Relaxed surfaces of Ba2ZnTaO6 (Fm-3m)

Miller indices refer to the conventional cell with roughly a = 8.2 Å. A slab's termination, or an adsorbate's site, needn't be the most stable one. Unless it was free, the lattice is the bulk crystal's, which may come from another functional.

A (311) slab (10 Ba, 30 O, 5 Ta and 5 Zn atoms, net moment 0.6 μB), relaxed in r2SCAN with the first 16 atoms held:
50
Lattice="5.7721 0 0 -2.886 9.5719 0 0 0 28.0897" pbc="T T F"
Ta 0 5.221 12.207
Ba 0 1.74 12.822
O -1.404 6.491 12.806
O 1.404 6.491 12.806
O 2.886 1.717 12.872
Zn 2.886 7.832 13.438
O 0 4.374 14.004
Ba 2.886 4.351 14.053
O -1.404 9.172 14.07
O 1.404 9.172 14.07
Ta 2.886 0.87 14.668
O 1.482 2.141 15.267
O 4.29 2.141 15.267
O 2.886 6.938 15.333
Ba 0 6.961 15.284
Zn 0 3.481 15.899
Ba 2.886 1.006 8.04
O 0 1.146 7.988
O -1.501 8.393 8.868
O 1.501 8.393 8.868
O 2.886 3.522 9.044
Zn 0 7.348 9.031
Ba 0 3.409 9.28
Ta 0 0.044 9.593
O 1.433 1.264 10.306
O 4.339 1.264 10.306
O 0 5.978 10.266
Ba 2.886 6.103 10.467
Zn 2.886 2.609 11.023
O 2.886 8.698 11.388
O 1.402 3.971 11.556
O 4.37 3.971 11.556
Ba 0 8.816 11.743
O 2.886 0.04 16.447
Ba 2.886 9.409 16.404
O 1.453 4.687 16.645
O 4.319 4.687 16.645
Ta 2.886 6.061 17.245
Ba 2.886 2.622 17.742
O -1.433 7.273 17.746
O 1.433 7.273 17.746
Zn 0 8.664 18.152
O 2.886 5.109 18.902
O 1.453 0.331 18.991
O 4.319 0.331 18.991
Ba 0 5.358 18.952
O 0 2.763 19.185
Ta 0 1.066 19.821
O 0.672 0.93 21.83
O 5.1 0.93 21.83

A (311) slab (10 Ba, 30 O, 5 Ta and 5 Zn atoms, net moment 4.7 μB), relaxed in r2SCAN with the first 20 atoms held:
50
Lattice="5.7721 0 0 -2.886 9.5719 0 0 0 27.5402" pbc="T T F"
Ta 0 0 11.592
O 1.404 1.27 12.191
O 4.368 1.27 12.191
Ba 2.886 6.091 12.207
O 0 6.068 12.257
Zn 2.886 2.611 12.822
Ba 0 8.702 13.438
O 2.886 8.725 13.388
O 1.404 3.951 13.454
O 4.368 3.951 13.454
Ta 0 5.221 14.053
Ba 0 1.74 14.668
O 2.886 1.717 14.718
O -1.404 6.491 14.652
O 1.404 6.491 14.652
Zn 2.886 7.832 15.284
O 0 4.374 15.85
Ba 2.886 4.351 15.899
O -1.404 9.172 15.915
O 1.404 9.172 15.915
Zn 0 2.26 8.376
O 1.62 3.065 8.35
O 4.152 3.065 8.35
O 0 8.097 8.537
Ba 2.886 7.784 8.691
Ta 2.886 4.273 9.23
O -1.537 5.618 9.543
O 1.537 5.618 9.543
O 0 0.808 9.648
Ba 2.886 0.862 9.823
Zn 0 6.892 10.289
O 2.886 3.499 10.906
O -1.502 8.314 10.909
O 1.502 8.314 10.909
Ba 0 3.551 11.17
Ta 2.886 0.843 16.477
O 1.485 2.164 17.144
O 4.288 2.164 17.144
O 2.886 6.862 17.153
Ba 0 6.99 17.208
Zn 0 3.512 17.798
O 2.886 0.139 18.31
Ba 2.886 9.475 18.402
O 1.505 4.726 18.532
O 4.268 4.726 18.532
Ta 2.886 6.059 18.829
Ba 2.886 2.528 19.438
O 0 2.292 19.522
O -1.729 7.313 19.711
O 1.729 7.313 19.711

A (111) slab (12 Ba, 36 O, 6 Ta and 6 Zn atoms, net moment 5.6 μB), relaxed in r2SCAN:
60
Lattice="5.7721 0 0 0 9.9975 0 0 0 29.9387" pbc="T T F"
Zn 0.026 3.465 8.473
O 4.358 4.575 8.742
O 1.729 4.047 8.799
O 1.121 9.339 8.861
Ba 2.83 1.501 9.03
Ba 5.742 6.896 8.996
O 4.448 9.241 9.011
O 5.576 1.759 9.146
O 2.554 6.736 9.335
Ta 2.981 4.937 10.095
Ta 5.712 0.07 10.295
O 1.485 5.797 11.146
O 2.936 3.365 11.217
O 1.445 0.834 11.273
O 4.334 5.767 11.262
O 0.018 8.403 11.315
O 4.302 0.806 11.398
Ba 2.876 8.318 11.453
Ba 0.027 3.343 11.57
Zn 2.882 1.659 12.597
Zn 5.74 6.695 12.559
Ba 2.905 5.013 13.75
O 1.4 2.52 13.775
O 4.367 2.549 13.787
O 0.03 4.955 13.773
O 1.493 7.519 13.762
O 4.287 7.547 13.765
O 2.865 9.969 13.829
Ba 5.767 9.986 13.815
Ta 0.003 3.333 14.939
Ta 2.889 8.331 14.939
O 2.914 6.694 16.049
Ba 2.873 1.653 16.129
O 5.748 1.71 16.106
O 1.412 4.116 16.092
O 4.379 4.146 16.103
Ba 0.011 6.676 16.063
O 1.491 9.116 16.114
O 4.286 9.144 16.117
Zn 2.897 5.006 17.281
Zn 0.038 9.968 17.319
Ba 5.752 3.322 18.308
Ba 2.903 8.345 18.426
O 1.477 5.86 18.481
O 1.444 0.898 18.616
O 4.333 5.832 18.606
O 5.76 8.26 18.563
O 4.294 0.868 18.733
O 2.843 3.3 18.662
Ta 0.067 6.595 19.584
Ta 2.797 1.728 19.784
O 3.224 9.927 20.543
O 0.203 4.907 20.733
Ba 2.948 5.164 20.848
O 1.331 7.422 20.868
Ba 0.036 9.767 20.882
O 4.657 7.324 21.018
O 1.42 2.091 21.136
O 4.049 2.618 21.079
Zn 5.753 3.201 21.405

A (110) slab (16 Ba, 48 O, 8 Ta and 8 Zn atoms, net moment 7.6 μB), relaxed in r2SCAN:
80
Lattice="5.7721 0 0 0 16.3259 0 0 0 27.2669" pbc="T T F"
O 4.668 7.596 7.806
O 1.41 16.305 7.871
O 4.162 16.315 8.249
O 1.736 8.195 8.293
O 5.638 10.228 9.03
Ta 5.743 8.298 9.141
Ta 0.112 16.297 9.135
O 0.049 2.05 9.217
O 0.039 5.97 9.163
O 0.037 14.242 9.226
Ba 2.877 1.959 9.299
Ba 2.959 6.167 9.297
Ba 2.877 14.346 9.304
Ba 2.899 10.202 9.397
Zn 0.008 3.987 9.544
Zn 5.764 12.282 9.572
O 1.465 8.147 10.557
O 4.46 8.169 10.606
O 4.258 16.315 10.592
O 4.248 4.043 10.708
O 1.547 4.136 10.671
O 1.558 12.147 10.653
O 4.248 12.234 10.73
O 1.31 16.311 10.704
O 2.846 2.097 12.134
O 2.912 6.077 12.133
O 2.892 10.232 12.143
O 2.844 14.21 12.123
Ba 5.754 2.002 12.168
Ta 2.885 4.085 12.171
Ba 0.003 6.148 12.17
Zn 2.915 8.151 12.207
Ba 5.755 10.18 12.237
Ta 2.869 12.242 12.196
Ba 5.744 14.315 12.175
Zn 2.824 16.318 12.175
O 1.462 4.089 13.516
O 1.425 12.233 13.503
O 4.345 -0.001 13.643
O 4.263 4.076 13.562
O 1.366 8.146 13.636
O 4.244 12.235 13.581
O 4.336 8.141 13.702
O 1.392 16.317 13.693
Ba 2.858 2.048 14.972
Zn 0.02 4.078 15.002
Ba 2.882 6.079 15.037
Ta 5.769 8.143 15.037
Ba 2.871 10.224 15.044
Zn 0.011 12.235 15.035
Ba 2.855 14.242 15.035
Ta 5.743 16.312 15.015
O 5.751 1.996 15.07
O 0 6.15 15.076
O 5.751 10.131 15.074
O 5.726 14.343 15.088
O 1.311 0.015 16.507
O 4.391 0.058 16.533
O 1.375 8.149 16.471
O 1.543 12.243 16.504
O 1.553 4.059 16.605
O 4.443 8.128 16.563
O 4.367 12.236 16.621
O 4.332 4.083 16.655
Zn 2.839 16.272 17.641
Zn 2.879 8.238 17.666
Ba 5.757 2.024 17.811
Ba 0.057 6.063 17.912
Ba 5.759 10.268 17.912
Ba 5.742 14.207 17.906
O 2.819 10.175 17.991
O 2.821 14.31 17.986
Ta 2.839 3.932 18.07
O 2.91 6.259 18.051
Ta 2.744 12.26 18.074
O 2.735 2.002 18.182
O 4.604 4.037 18.92
O 4.464 12.235 18.964
O 1.444 12.239 19.336
O 1.767 4.637 19.405

A (210) slab (12 Ba, 36 O, 6 Ta and 6 Zn atoms, net moment 5.7 μB), relaxed in r2SCAN:
60
Lattice="8.163 0 0 -4.0815 9.1265 0 0 0 26.7518" pbc="T T F"
O 0.661 6.081 7.068
Ba 2.092 8.247 7.999
O -2.068 5.4 8.476
O 2.323 5.564 8.668
Ta -0.214 5.721 8.668
O 4.435 0.956 8.872
O -0.094 1.069 8.918
Zn 4.242 5.673 9.007
Ba 2.151 2.689 9.656
O -0.008 7.225 9.713
O 4.099 7.477 9.677
Ba 6.186 2.765 9.833
O 0.151 4.329 9.857
Ta 0.102 0.093 10.547
O 6.132 0.029 10.577
Zn 4.065 0.03 10.665
O 2.014 0.126 10.703
O 4.129 4.581 10.653
Ba 2.039 6.413 11.529
O -0.018 1.844 11.561
O 4.1 1.936 11.595
Ba -2.077 6.487 11.635
O 4.012 8.256 12.335
O 2.098 3.709 12.38
O 6.088 3.733 12.449
Ta 4.071 3.672 12.471
O 0.003 8.144 12.519
Zn 0.037 3.572 12.597
Ba 6.132 0.887 13.339
O 0.017 5.488 13.332
Ba 2.031 0.938 13.413
O 4.065 5.464 13.42
O 4.079 2.808 14.233
Zn 4.044 7.38 14.155
O -2.007 7.219 14.303
Ta 0.01 7.28 14.28
O 0.07 2.696 14.417
O 1.984 7.243 14.372
Ba 6.158 4.465 15.117
Ba 2.043 4.539 15.223
O -0.018 9.016 15.157
O -4.063 9.107 15.191
O 6.149 1.7 16.049
Zn 4.098 1.795 16.087
O -0.048 6.371 16.098
Ta -0.102 1.732 16.205
O 2.031 1.796 16.175
O 3.93 6.622 16.895
Ba -2.105 8.187 16.918
O 4.089 3.727 17.039
O -0.018 3.475 17.075
Ba 1.93 8.263 17.096
Zn -0.161 5.279 17.745
O 0.094 0.756 17.834
O 3.728 0.87 17.88
Ta 4.296 5.231 18.084
O 1.758 5.388 18.084
O -2.013 5.551 18.276
Ba 1.989 2.705 18.752
O 3.421 4.871 19.684
